Relaxed point defects in CoW2Ir3 (P21/m)

Each is one defect in a periodic cell, named by the atoms that it adds and removes. Nearby atoms may have rearranged, and its site needn't be the most stable one. Unless it was free, the lattice is the bulk crystal's, which may come from another functional.

One Co vacancy (Co11Ir36W24, net moment 2.2 μB), relaxed in r2SCAN:
71
Lattice="-8.1833 -4.3521 -0.0018 -2.7298 0 -9.5067 0 -13.0563 0" pbc="T T T"
Ir -9.611 -14.138 -8.655
Ir -6.81 -14.14 -8.666
Ir -9.601 -9.794 -8.674
Ir -6.81 -9.797 -8.669
Ir -9.612 -5.444 -8.657
Ir -6.814 -5.439 -8.672
Ir -4.066 -5.439 -8.663
Ir -4.058 -9.792 -8.637
Ir -4.06 -1.091 -8.637
W -8.227 -11.973 -7.955
W -8.247 -7.613 -7.958
W -8.299 -3.262 -7.959
W -5.332 -11.969 -7.892
W -5.402 -7.622 -7.912
Co -2.726 -7.611 -7.916
W -5.427 -3.258 -7.909
Co -2.726 -3.269 -7.917
W -2.791 -9.84 -6.384
W -2.777 -5.439 -6.353
W -2.792 -1.04 -6.385
W -8.139 -14.156 -6.311
Co -5.463 -14.14 -6.334
W -8.137 -9.793 -6.313
Co -5.457 -9.799 -6.334
W -8.138 -5.427 -6.314
Co -5.461 -5.439 -6.341
Ir -9.545 -16.321 -5.56
Ir -9.567 -11.982 -5.6
Ir -6.78 -11.97 -5.597
Ir -9.565 -7.601 -5.6
Ir -6.771 -7.615 -5.6
Ir -4.119 -7.635 -5.604
Ir -6.765 -3.263 -5.593
Ir -4.116 -3.244 -5.604
Ir -4.144 -11.97 -5.549
Ir -6.787 -14.14 -3.914
Ir -4.139 -14.149 -3.897
Ir -6.788 -9.791 -3.92
Ir -4.137 -9.787 -3.902
Ir -1.354 -9.782 -3.909
Ir -6.788 -5.445 -3.916
Ir -4.145 -5.441 -3.926
Ir -1.357 -5.44 -3.931
Ir -1.355 -1.098 -3.909
W -8.142 -16.321 -3.169
W -8.133 -11.967 -3.156
Co -5.455 -11.967 -3.153
W -2.77 -11.968 -3.178
W -8.135 -7.617 -3.157
Co -5.452 -7.617 -3.172
W -2.782 -7.609 -3.196
Co -5.453 -3.264 -3.173
W -2.786 -3.271 -3.193
Co -8.186 -14.154 -1.583
W -5.507 -14.145 -1.594
Co -8.183 -9.792 -1.594
W -5.502 -9.794 -1.603
Co -8.187 -5.431 -1.584
W -5.499 -5.437 -1.597
W -2.68 -5.439 -1.562
W -2.663 -14.141 -1.547
W -2.666 -9.797 -1.547
Ir -6.847 -16.32 -0.858
Ir -6.851 -11.966 -0.851
Ir -6.849 -7.619 -0.855
Ir -4.1 -11.971 -0.83
Ir -1.298 -11.97 -0.821
Ir -4.099 -7.62 -0.832
Ir -1.309 -7.608 -0.843
Ir -4.097 -3.258 -0.829
Ir -1.308 -3.271 -0.842
